Relaxed structures from a DFT study of Te on Si's site at the stacking fault (4,1) on (0001) in SiC (P63mc); 4H polytype

They can include metastable forms, forms that only their symmetry keeps from distorting, and reference structures, such as a clean host or a free molecule. Many lattices were held, and may come from another functional. Learned potentials proposed many of the starting structures, and made any amorphous part.

A periodic cell with the fault and a point defect at one site (108 C, 107 Si and 1 Te atoms), relaxed in r2SCAN:
216
Lattice="9.2277 -5.3276 0 0 10.6552 0 0 0 22.6585" pbc="T T T"
Si 3.068 0.004 0.008
Si 1.528 7.992 0.008
Te 8.914 5.507 0.101
C 7.717 -2.671 1.896
C 3.088 -0.01 1.906
C 6.161 -0.011 1.896
C 1.548 2.66 1.888
C 4.621 2.655 1.895
C 7.697 2.654 1.888
C 0.01 5.323 1.895
C 3.088 5.323 1.896
C 6.17 5.305 1.896
C 1.55 7.983 1.906
C 4.629 7.981 1.89
C 0.06 10.619 2.157
Si 4.63 -0.901 2.522
Si 7.703 -0.892 2.523
Si 3.086 1.768 2.523
Si 6.156 1.764 2.52
Si 1.549 4.439 2.52
Si 4.622 4.428 2.523
Si 0.009 7.095 2.523
Si 3.094 7.093 2.522
Si 6.171 7.09 2.511
Si 0.023 1.801 2.592
Si 7.678 4.404 2.592
Si 1.603 9.727 2.594
C 4.628 -0.9 4.413
C 7.703 -0.893 4.413
C 3.085 1.768 4.413
C 6.16 1.767 4.411
C 1.548 4.434 4.411
C 4.623 4.428 4.413
C 0.01 7.097 4.412
C 3.092 7.094 4.413
C 6.167 7.093 4.406
C 0.016 1.782 4.455
C 7.691 4.42 4.455
C 1.574 9.745 4.465
Si 6.166 -1.784 5.041
Si 4.624 0.877 5.042
Si 7.698 0.882 5.044
Si 3.084 3.545 5.044
Si 1.551 6.21 5.042
Si 4.627 6.205 5.041
Si 1.557 0.877 5.063
Si 6.151 3.536 5.061
Si 0.012 3.558 5.061
Si 7.697 6.209 5.057
Si 0.017 8.865 5.063
Si 3.104 8.861 5.069
C 6.163 -1.783 6.935
C 1.549 0.881 6.948
C 4.621 0.88 6.936
C 7.697 0.883 6.936
C 3.082 3.545 6.936
C 6.155 3.541 6.946
C 0.009 3.552 6.946
C 1.547 6.211 6.936
C 4.624 6.207 6.935
C 7.698 6.209 6.943
C 0.01 8.871 6.948
C 3.094 8.867 6.952
Si 4.626 -0.895 7.565
Si 7.697 -0.892 7.563
Si 0.008 1.772 7.564
Si 3.085 1.77 7.563
Si 6.158 1.767 7.563
Si 1.547 4.436 7.563
Si 4.619 4.433 7.563
Si 7.696 4.432 7.564
Si 0.008 7.095 7.563
Si 3.087 7.094 7.565
Si 6.159 7.098 7.562
Si 1.55 9.759 7.566
C 4.62 -0.891 9.448
C 7.693 -0.891 9.447
C 0.004 1.772 9.447
C 3.081 1.772 9.447
C 6.156 1.771 9.447
C 1.543 4.436 9.447
C 4.617 4.436 9.447
C 7.693 4.436 9.447
C 0.004 7.098 9.447
C 3.08 7.097 9.448
C 6.155 7.1 9.446
C 1.543 9.763 9.449
Si 7.693 -2.667 10.071
Si 3.081 -0.004 10.071
Si 6.156 -0.004 10.073
Si 1.542 2.66 10.07
Si 4.618 2.66 10.071
Si 7.693 2.66 10.07
Si 0.004 5.323 10.071
Si 3.08 5.323 10.073
Si 6.155 5.324 10.071
Si 1.542 7.987 10.072
Si 4.617 7.988 10.071
Si 0.004 10.651 10.071
C 7.69 -2.666 11.956
C 3.076 -0.002 11.956
C 6.153 -0.002 11.956
C 1.538 2.662 11.955
C 4.615 2.662 11.955
C 7.69 2.662 11.955
C 0.001 5.326 11.955
C 3.077 5.325 11.956
C 6.152 5.326 11.956
C 1.538 7.989 11.956
C 4.614 7.99 11.955
C 0 10.653 11.956
Si 6.151 -1.778 12.579
Si 1.538 0.886 12.579
Si 4.614 0.886 12.579
Si 7.69 0.887 12.578
Si 0 3.55 12.579
Si 3.076 3.549 12.578
Si 6.152 3.55 12.579
Si 1.538 6.214 12.579
Si 4.614 6.215 12.579
Si 7.689 6.214 12.579
Si 0 8.878 12.579
Si 3.076 8.878 12.579
C 6.147 -1.777 14.463
C 9.224 -1.775 14.463
C 1.535 0.888 14.463
C 4.611 0.886 14.462
C 7.687 0.889 14.46
C 3.072 3.551 14.46
C 6.148 3.551 14.463
C 9.225 3.551 14.464
C 1.536 6.217 14.462
C 4.611 6.217 14.463
C 7.687 6.215 14.464
C 3.074 8.879 14.463
Si 9.224 -3.551 15.092
Si 4.61 -0.889 15.095
Si 7.683 -0.886 15.088
Si 3.074 1.776 15.091
Si 6.148 1.773 15.089
Si 9.225 1.774 15.091
Si 1.537 4.442 15.089
Si 4.607 4.441 15.088
Si 7.686 4.439 15.092
Si 3.073 7.104 15.094
Si 6.148 7.104 15.094
Si 1.536 9.767 15.09
C 9.223 -3.546 16.983
C 4.607 -0.888 16.986
C 7.677 -0.881 16.973
C 3.073 1.778 16.981
C 6.143 1.772 16.975
C 9.222 1.775 16.981
C 1.535 4.446 16.975
C 4.599 4.444 16.973
C 7.68 4.438 16.983
C 3.071 7.107 16.986
C 6.145 7.105 16.986
C 1.534 9.768 16.978
Si 6.146 -1.773 17.614
Si 9.218 -1.755 17.59
Si 1.537 0.888 17.602
Si 4.607 0.887 17.614
Si 7.681 0.892 17.612
Si 6.128 3.546 17.59
Si 9.225 3.549 17.602
Si 3.066 3.554 17.612
Si 1.534 6.219 17.614
Si 4.606 6.216 17.614
Si 7.683 6.217 17.609
Si 3.069 8.881 17.616
C 6.145 -1.772 19.507
C 9.215 -1.734 19.464
C 1.539 0.89 19.49
C 4.602 0.884 19.506
C 7.678 0.897 19.506
C 6.107 3.539 19.464
C 9.224 3.547 19.49
C 3.06 3.554 19.506
C 1.534 6.224 19.506
C 4.605 6.217 19.507
C 7.691 6.213 19.508
C 3.063 8.884 19.511
Si 0.019 1.825 20.049
Si 7.655 4.395 20.048
Si 4.603 -0.889 20.137
Si 7.679 -0.877 20.132
Si 3.069 1.779 20.133
Si 6.135 1.774 20.13
Si 9.22 1.778 20.133
Si 4.597 4.44 20.132
Si 1.53 4.452 20.13
Si 3.069 7.11 20.137
Si 6.144 7.106 20.128
Si 1.52 9.775 20.126
C 0.091 2.033 21.871
C 7.511 4.23 21.871
C 4.597 -0.895 22.027
C 7.676 -0.872 22.023
C 6.116 1.735 22.023
C 3.082 1.776 22.025
C 4.592 4.44 22.023
C 1.554 4.488 22.023
C 0.001 7.094 22.025
C 3.072 7.118 22.027
C 6.146 7.105 22.006
C 1.538 9.765 22.019
Si 7.658 2.576 22.638
Si 1.597 2.732 22.638
Si 4.612 7.991 22.647
Si 7.688 -2.66 22.65
Si 6.132 -0.018 22.656
Si 4.612 2.662 22.656
Si -0.001 5.326 22.656
Si 3.079 5.35 22.655
Si 6.146 5.324 22.65
